Relaxed structures: Al0.125Ga0.875As0.375P0.625/GaP on Al0.1875Ga0.8125P(001)

Each layer is strained to the substrate's lattice, and an alloy is one quasirandom cell.

Bulk Al0.125Ga0.875As0.375P0.625, strained in its (001) plane (2 Al, 6 As, 14 Ga and 10 P atoms), relaxed in r2SCAN+rVV10:
32
Lattice="7.6933 0 0 0 7.6933 0 0 0 11.1724" pbc="T T T"
Al 3.898 0.047 0.706
Ga 7.643 0.045 0.715
Al 3.848 3.801 0.756
Ga 7.691 3.803 0.76
As 1.926 0.011 2.118
P 5.768 0.013 2.123
P 1.923 3.831 2.12
P 5.77 3.833 2.12
Ga 5.773 1.926 3.493
Ga 1.919 1.97 3.539
Ga 1.919 5.719 3.521
Ga 5.773 5.767 3.476
P 3.86 1.938 4.864
P 7.678 1.938 4.868
P 3.86 5.754 4.864
P 7.678 5.754 4.868
Ga 3.849 0.006 6.198
Ga 7.691 0.005 6.199
Ga 3.896 3.839 6.246
Ga 7.644 3.84 6.247
As 1.923 0.018 7.656
As 5.771 0.018 7.656
As 1.922 3.829 7.655
P 5.771 3.831 7.655
Ga 5.77 5.721 9.024
Ga 1.92 1.926 9.149
Ga 5.774 1.975 9.1
Ga 1.924 5.769 9.074
P 3.863 1.94 10.491
P 7.678 1.94 10.499
As 3.864 5.755 10.499
As 7.677 5.756 10.498

A superlattice of the two layers (4 Al, 7 As, 44 Ga and 41 P atoms), relaxed in r2SCAN:
96
Lattice="7.6933 0 0 0 7.6933 0 0 0 33.0519" pbc="T T T"
Ga 7.657 0 0.71
Al 3.849 3.848 0.737
Ga 7.692 3.848 0.742
Al 3.888 7.692 0.702
P 1.924 3.851 2.107
P 5.77 3.851 2.105
As 1.929 7.689 2.124
P 5.77 7.689 2.109
Ga 5.773 1.926 3.467
Ga 1.92 1.975 3.518
Ga 1.92 5.717 3.534
Ga 5.773 5.767 3.484
P 3.862 1.939 4.849
P 7.677 1.939 4.853
P 3.862 5.753 4.874
P 7.678 5.753 4.877
Ga 3.85 0.012 6.199
Ga 7.691 0.011 6.2
Ga 3.895 3.833 6.249
Ga 7.644 3.834 6.25
As 1.923 0.022 7.66
As 5.771 0.018 7.661
As 1.922 3.826 7.662
P 5.77 3.825 7.66
Ga 5.77 5.718 9.029
Ga 5.773 1.973 9.111
Ga 1.925 5.77 9.08
Ga 1.92 1.926 9.161
P 3.864 1.941 10.505
P 7.677 1.94 10.511
As 3.865 5.754 10.512
As 7.676 5.755 10.508
Al 3.901 0.047 11.892
Ga 7.638 0.045 11.899
Al 3.848 3.801 11.947
Ga 7.691 3.803 11.951
As 1.925 0.015 13.294
P 5.768 0.017 13.318
P 1.923 3.827 13.316
P 5.769 3.83 13.317
Ga 5.772 1.926 14.703
Ga 1.918 1.958 14.736
Ga 1.918 5.731 14.7
Ga 5.772 5.767 14.671
P 3.852 5.763 16.05
P 3.853 1.93 16.074
P 7.684 1.929 16.079
P 7.685 5.763 16.055
Ga 3.855 3.852 17.431
Ga 7.683 3.852 17.434
Ga -0.001 7.688 17.422
Ga 3.846 7.688 17.418
P 1.923 3.85 18.784
P 5.769 3.85 18.8
P 1.923 7.689 18.782
P 5.768 7.689 18.783
Ga 1.923 1.923 20.144
Ga 5.769 1.92 20.149
Ga 1.923 5.77 20.15
Ga 5.769 5.773 20.155
P 0.001 1.922 21.509
P 3.845 1.922 21.51
P 0.001 5.771 21.514
P 3.845 5.771 21.514
Ga 0.001 0.001 22.876
Ga 3.846 0.001 22.876
Ga 0 3.846 22.874
Ga 3.846 3.846 22.874
P 1.923 0.001 24.236
P 5.77 0.001 24.236
P 1.923 3.846 24.236
P 5.77 3.846 24.236
Ga 1.924 1.922 25.598
Ga 5.77 1.923 25.599
Ga 1.924 5.771 25.597
Ga 5.77 5.77 25.598
P 0.001 1.922 26.959
P 3.846 1.922 26.961
P 0.001 5.771 26.958
P 3.846 5.771 26.961
Ga 0.001 0 28.324
Ga 3.847 0 28.327
Ga 0.004 3.847 28.317
Ga 3.843 3.846 28.321
P 1.922 0 29.689
P 5.773 0.001 29.688
P 1.922 3.847 29.687
P 5.772 3.847 29.67
Ga 5.773 1.934 31.039
Ga 5.774 5.76 31.04
Ga 1.921 1.923 31.051
Ga 1.921 5.77 31.053
P 3.854 1.932 32.411
P 7.688 1.931 32.415
P 3.854 5.761 32.408
P 7.688 5.763 32.412
